Relaxed surfaces of Ti6ON5 (C2/m)

Miller indices refer to the conventional cell with roughly a = 5.2 Å, b = 9.1 Å, c = 5.2 Å, beta = 109.5°. A slab's termination, or an adsorbate's site, needn't be the most stable one. Unless it was free, the lattice is the bulk crystal's, which may come from another functional.

A (131) slab with H added as an adsorbate (1 H, 20 N, 4 O and 24 Ti atoms), relaxed in RPBE with the first 24 atoms held:
49
Lattice="6.7814 0 0 -2.7069 8.1393 0 0 0 21.316" pbc="T T F"
N 4.056 1.338 6.108
N -1.346 4.076 6.112
N 2.693 5.431 6.07
N -2.703 8.134 6.128
N 1.342 2.705 6.152
O 0.005 6.773 6.181
Ti 1.97 0.78 6.329
Ti 6.059 2.034 6.304
Ti 3.445 3.362 6.303
Ti 0.719 4.628 6.311
Ti 4.643 6.047 6.293
Ti 2.125 7.534 6.309
Ti 2.699 5.426 8.205
N 2.004 0.677 8.327
Ti 3.993 1.316 8.316
O 6.103 2.032 8.329
N 3.414 3.397 8.348
Ti 5.373 4.168 8.32
N 0.671 4.73 8.32
N 4.748 6.099 8.344
N 2.05 7.465 8.324
Ti -2.665 8.027 8.342
Ti 1.454 2.758 8.37
Ti 0.025 6.77 8.408
Ti 2.037 0.673 10.399
Ti 0.628 4.722 10.427
O 2.732 5.422 10.431
N 4.079 1.357 10.473
N 1.377 2.722 10.5
Ti 3.451 3.305 10.481
N 5.429 4.06 10.47
Ti -1.961 6.126 10.482
N 0.032 6.775 10.489
Ti 2.002 7.541 10.471
N 4.072 8.126 10.494
Ti -0.661 2.026 10.617
Ti 4.196 1.412 12.518
Ti 1.317 2.825 12.505
Ti 5.396 4.068 12.511
Ti 0.09 6.674 12.484
Ti 3.992 8.08 12.508
O 2.051 0.671 12.623
N 0.713 4.75 12.63
N 3.394 3.384 12.668
N -2.016 6.11 12.663
N 2.055 7.45 12.658
N -0.638 2.026 12.755
Ti 2.79 5.409 12.844
H 2.752 5.414 14.592

A (131) slab with OH added as an adsorbate (1 H, 20 N, 5 O and 24 Ti atoms), relaxed in RPBE with the first 24 atoms held:
50
Lattice="6.7814 0 0 -2.7069 8.1393 0 0 0 21.316" pbc="T T F"
N 4.056 1.338 6.108
N -1.346 4.076 6.112
N 2.693 5.431 6.07
N -2.703 8.134 6.128
N 1.342 2.705 6.152
O 0.005 6.773 6.181
Ti 1.97 0.78 6.329
Ti 6.059 2.034 6.304
Ti 3.445 3.362 6.303
Ti 0.719 4.628 6.311
Ti 4.643 6.047 6.293
Ti 2.125 7.534 6.309
Ti 2.699 5.426 8.205
N 2.004 0.677 8.327
Ti 3.993 1.316 8.316
O 6.103 2.032 8.329
N 3.414 3.397 8.348
Ti 5.373 4.168 8.32
N 0.671 4.73 8.32
N 4.748 6.099 8.344
N 2.05 7.465 8.324
Ti -2.665 8.027 8.342
Ti 1.454 2.758 8.37
Ti 0.025 6.77 8.408
Ti 2.037 0.671 10.397
Ti 0.632 4.728 10.427
N 4.076 1.357 10.472
N 1.375 2.721 10.495
Ti 3.449 3.312 10.474
N 5.43 4.061 10.464
O 2.732 5.422 10.461
Ti -1.966 6.119 10.481
N 0.028 6.776 10.486
Ti 2.001 7.535 10.463
N 4.07 8.127 10.487
Ti -0.67 2.03 10.618
Ti 4.202 1.413 12.512
Ti 1.316 2.822 12.49
Ti 5.388 4.062 12.498
Ti 0.095 6.68 12.473
Ti 3.985 8.083 12.494
O 2.048 0.667 12.623
N 0.716 4.753 12.636
N -2.024 6.109 12.648
N 2.05 7.452 12.639
N 3.391 3.383 12.653
N -0.635 2.027 12.763
Ti 2.782 5.412 13.004
O 2.78 5.453 14.868
H 2.14 4.966 15.407

A (131) slab (20 N, 4 O and 24 Ti atoms), relaxed in RPBE with the first 24 atoms held:
48
Lattice="6.7814 0 0 -2.7069 8.1393 0 0 0 21.316" pbc="T T F"
N 4.056 1.338 6.108
N -1.346 4.076 6.112
N 2.693 5.431 6.07
N -2.703 8.134 6.128
N 1.342 2.705 6.152
O 0.005 6.773 6.181
Ti 1.97 0.78 6.329
Ti 6.059 2.034 6.304
Ti 3.445 3.362 6.303
Ti 0.719 4.628 6.311
Ti 4.643 6.047 6.293
Ti 2.125 7.534 6.309
Ti 2.699 5.426 8.205
N 2.004 0.677 8.327
Ti 3.993 1.316 8.316
O 6.103 2.032 8.329
N 3.414 3.397 8.348
Ti 5.373 4.168 8.32
N 0.671 4.73 8.32
N 4.748 6.099 8.344
N 2.05 7.465 8.324
Ti -2.665 8.027 8.342
Ti 1.454 2.758 8.37
Ti 0.025 6.77 8.408
Ti 2.031 0.682 10.4
Ti 0.601 4.701 10.435
N 4.083 1.356 10.471
N 1.379 2.724 10.498
Ti 3.456 3.284 10.494
N 5.418 4.059 10.468
O 2.731 5.424 10.491
Ti -1.939 6.139 10.496
N 0.047 6.777 10.489
Ti 2.004 7.567 10.472
N 4.075 8.126 10.492
Ti -0.648 2.026 10.611
Ti 4.192 1.408 12.521
Ti 1.328 2.826 12.503
Ti 5.391 4.089 12.509
Ti 2.777 5.417 12.512
Ti 0.081 6.675 12.484
Ti 4.003 8.067 12.503
O 2.044 0.677 12.636
N -0.641 2.025 12.748
N 3.397 3.378 12.699
N 0.711 4.749 12.662
N -2.007 6.115 12.704
N 2.05 7.457 12.684

A (10-1) slab with H added as an adsorbate (1 H, 20 N, 4 O and 24 Ti atoms), relaxed in RPBE with the first 24 atoms held:
49
Lattice="6.0656 0 0 0 9.1022 0 0 0 21.3694" pbc="T T F"
N 4.547 1.509 6.148
N 4.549 4.551 6.1
N 4.547 7.593 6.148
N 1.528 1.526 6.162
O 1.529 4.551 6.186
N 1.528 7.576 6.162
Ti 3.042 0 6.326
Ti 3.099 2.953 6.342
Ti 6.004 2.969 6.335
Ti 3.099 6.149 6.342
Ti 6.004 6.133 6.335
Ti 0.005 0 6.357
Ti 4.572 4.551 8.218
N 3.041 3.034 8.349
N 3.041 6.068 8.349
N 0.006 0 8.353
O 3.032 0 8.362
Ti 1.464 1.583 8.362
Ti 4.609 1.58 8.37
N 0.004 3.067 8.376
Ti 1.508 4.551 8.441
N 0.004 6.035 8.376
Ti 1.464 7.519 8.362
Ti 4.609 7.522 8.37
Ti 0.036 0 10.436
N 1.523 1.503 10.494
N 4.554 1.514 10.525
Ti 0.05 2.992 10.503
Ti 2.993 2.989 10.48
N 1.524 4.551 10.52
O 4.554 4.551 10.456
Ti 0.05 6.111 10.503
Ti 2.993 6.114 10.48
N 1.523 7.6 10.494
N 4.554 7.588 10.525
Ti 3.014 0 10.658
Ti 1.588 1.547 12.528
Ti 4.481 1.591 12.535
Ti 1.531 4.551 12.521
Ti 4.481 7.511 12.535
Ti 1.588 7.555 12.528
O 0.008 0 12.691
N 0.001 3.032 12.675
N 3.05 3.042 12.681
N 0.001 6.071 12.675
N 3.05 6.06 12.681
N 3.058 0 12.788
Ti 4.587 4.551 12.864
H 4.571 4.551 14.609

A (10-1) slab with OH added as an adsorbate (1 H, 20 N, 5 O and 24 Ti atoms), relaxed in RPBE with the first 24 atoms held:
50
Lattice="6.0656 0 0 0 9.1022 0 0 0 21.3694" pbc="T T F"
N 4.547 1.509 6.148
N 4.549 4.551 6.1
N 4.547 7.593 6.148
N 1.528 1.526 6.162
O 1.529 4.551 6.186
N 1.528 7.576 6.162
Ti 3.042 0 6.326
Ti 3.099 2.953 6.342
Ti 6.004 2.969 6.335
Ti 3.099 6.149 6.342
Ti 6.004 6.133 6.335
Ti 0.005 0 6.357
Ti 4.572 4.551 8.218
N 3.041 3.034 8.349
N 3.041 6.068 8.349
N 0.006 0 8.353
O 3.032 0 8.362
Ti 1.464 1.583 8.362
Ti 4.609 1.58 8.37
N 0.004 3.067 8.376
Ti 1.508 4.551 8.441
N 0.004 6.035 8.376
Ti 1.464 7.519 8.362
Ti 4.609 7.522 8.37
Ti 0.039 9.1 10.434
N 1.523 1.506 10.494
N 4.554 1.514 10.519
Ti 0.046 2.994 10.5
Ti 2.992 2.992 10.471
N 1.523 4.55 10.513
O 4.553 4.551 10.499
Ti 0.049 6.109 10.499
Ti 2.995 6.108 10.478
N 1.525 7.595 10.493
N 4.555 7.588 10.518
Ti 3.015 0 10.662
Ti 1.594 1.526 12.523
Ti 4.475 1.592 12.523
Ti 1.525 4.548 12.499
Ti 4.484 7.513 12.521
Ti 1.602 7.572 12.524
N 6.064 6.067 12.648
N 3.046 3.041 12.658
N 6.059 3.039 12.66
N 3.053 6.055 12.686
O 0.016 9.101 12.697
N 3.063 0.001 12.805
Ti 4.58 4.556 13.014
O 4.599 4.527 14.879
H 3.879 4.902 15.407

A (10-1) slab (20 N, 4 O and 24 Ti atoms), relaxed in RPBE with the first 24 atoms held:
48
Lattice="6.0656 0 0 0 9.1022 0 0 0 21.3694" pbc="T T F"
N 4.547 1.509 6.148
N 4.549 4.551 6.1
N 4.547 7.593 6.148
N 1.528 1.526 6.162
O 1.529 4.551 6.186
N 1.528 7.576 6.162
Ti 3.042 0 6.326
Ti 3.099 2.953 6.342
Ti 6.004 2.969 6.335
Ti 3.099 6.149 6.342
Ti 6.004 6.133 6.335
Ti 0.005 0 6.357
Ti 4.572 4.551 8.218
N 3.041 3.034 8.349
N 3.041 6.068 8.349
N 0.006 0 8.353
O 3.032 0 8.362
Ti 1.464 1.583 8.362
Ti 4.609 1.58 8.37
N 0.004 3.067 8.376
Ti 1.508 4.551 8.441
N 0.004 6.035 8.376
Ti 1.464 7.519 8.362
Ti 4.609 7.522 8.37
Ti 0.02 0 10.426
N 1.523 1.485 10.494
N 4.553 1.515 10.52
Ti 0.064 2.971 10.509
Ti 2.986 2.974 10.501
N 1.521 4.551 10.518
O 4.562 4.551 10.506
Ti 0.064 6.131 10.509
Ti 2.986 6.128 10.501
N 1.523 7.617 10.494
N 4.553 7.587 10.52
Ti 3.022 0 10.651
Ti 1.59 1.577 12.534
Ti 4.492 1.591 12.527
Ti 1.525 4.551 12.514
Ti 4.552 4.551 12.545
Ti 1.59 7.525 12.534
Ti 4.492 7.511 12.527
O 6.064 0 12.685
N 0 3.027 12.707
N 3.046 3.043 12.722
N 0 6.075 12.707
N 3.046 6.059 12.722
N 3.046 0 12.773

A (131) slab with F added as an adsorbate (1 F, 25 N, 5 O and 30 Ti atoms), relaxed in r2SCAN with the first 36 atoms held:
61
Lattice="6.71 0 0 -2.6768 8.0485 0 0 0 23.3576" pbc="T T F"
N 4.015 1.328 6.084
N 1.332 2.682 6.142
N -1.323 4.031 6.122
N 2.677 5.37 6.099
N -2.671 8.046 6.12
O 0.007 6.691 6.162
Ti 1.962 0.772 6.313
Ti 5.989 2.014 6.305
Ti 3.41 3.324 6.304
Ti 0.72 4.587 6.313
Ti 4.612 5.981 6.303
Ti 2.096 7.45 6.307
Ti 2.674 5.38 8.237
N 1.983 0.676 8.283
Ti 3.978 1.301 8.276
O -0.661 2.013 8.326
Ti 1.432 2.727 8.315
N 3.385 3.354 8.325
Ti 5.33 4.12 8.306
N 0.666 4.677 8.311
N -2.004 6.033 8.335
Ti 0.029 6.697 8.321
N 2.031 7.386 8.31
Ti 4.06 7.934 8.301
Ti 1.999 0.679 10.291
N 4.036 1.34 10.429
N 1.362 2.682 10.436
Ti 3.416 3.255 10.449
N 5.368 4.016 10.427
Ti 0.61 4.655 10.409
O 2.698 5.365 10.429
Ti -1.924 6.074 10.449
N 0.028 6.713 10.43
Ti 1.98 7.474 10.409
N -2.676 8.047 10.422
Ti -0.637 2.002 10.567
O 2.027 0.67 12.54
Ti -1.323 4.018 12.525
N 0.684 4.696 12.525
N -1.985 6.05 12.547
Ti 0.059 6.637 12.541
N 2.02 7.377 12.535
Ti 3.976 8.03 12.533
Ti 4.103 1.366 12.565
N -0.632 2.008 12.572
Ti 1.32 2.759 12.55
N 3.361 3.341 12.553
Ti 2.698 5.357 12.621
Ti -0.578 1.913 14.54
Ti 3.283 3.293 14.545
Ti 0.786 4.751 14.548
Ti -2.035 6.143 14.537
Ti 1.973 7.387 14.549
N 4.043 1.349 14.7
N 1.358 2.682 14.703
O -1.333 4.031 14.673
N 0.005 6.699 14.697
N -2.649 8.046 14.672
N 2.722 5.363 14.758
Ti 2.075 0.66 14.979
F 2.032 0.663 16.77

A (131) slab (25 N, 5 O and 30 Ti atoms), relaxed in r2SCAN with the first 36 atoms held:
60
Lattice="6.71 0 0 -2.6768 8.0485 0 0 0 23.3576" pbc="T T F"
N 4.015 1.328 6.084
N 1.332 2.682 6.142
N -1.323 4.031 6.122
N 2.677 5.37 6.099
N -2.671 8.046 6.12
O 0.007 6.691 6.162
Ti 1.962 0.772 6.313
Ti 5.989 2.014 6.305
Ti 3.41 3.324 6.304
Ti 0.72 4.587 6.313
Ti 4.612 5.981 6.303
Ti 2.096 7.45 6.307
Ti 2.674 5.38 8.237
N 1.983 0.676 8.283
Ti 3.978 1.301 8.276
O -0.661 2.013 8.326
Ti 1.432 2.727 8.315
N 3.385 3.354 8.325
Ti 5.33 4.12 8.306
N 0.666 4.677 8.311
N -2.004 6.033 8.335
Ti 0.029 6.697 8.321
N 2.031 7.386 8.31
Ti 4.06 7.934 8.301
Ti 1.999 0.679 10.291
N 4.036 1.34 10.429
N 1.362 2.682 10.436
Ti 3.416 3.255 10.449
N 5.368 4.016 10.427
Ti 0.61 4.655 10.409
O 2.698 5.365 10.429
Ti -1.924 6.074 10.449
N 0.028 6.713 10.43
Ti 1.98 7.474 10.409
N -2.676 8.047 10.422
Ti -0.637 2.002 10.567
O 2.026 0.669 12.534
N 3.364 3.341 12.546
Ti 5.369 4.026 12.528
N 0.69 4.696 12.524
N -1.979 6.053 12.548
Ti 0.065 6.612 12.546
N 2.01 7.377 12.533
Ti 3.96 8.008 12.541
Ti 4.101 1.384 12.572
N -0.619 2.006 12.573
Ti 1.333 2.791 12.553
Ti 2.723 5.348 12.616
Ti -0.598 1.909 14.542
Ti 3.301 3.29 14.547
Ti -2.034 6.141 14.541
Ti 1.995 7.397 14.55
Ti 2.082 0.663 14.553
Ti 0.78 4.749 14.553
N 1.361 2.682 14.734
O -1.32 4.036 14.695
N 0.01 6.698 14.732
N -2.643 8.046 14.719
N 4.055 1.351 14.765
N 2.719 5.359 14.759
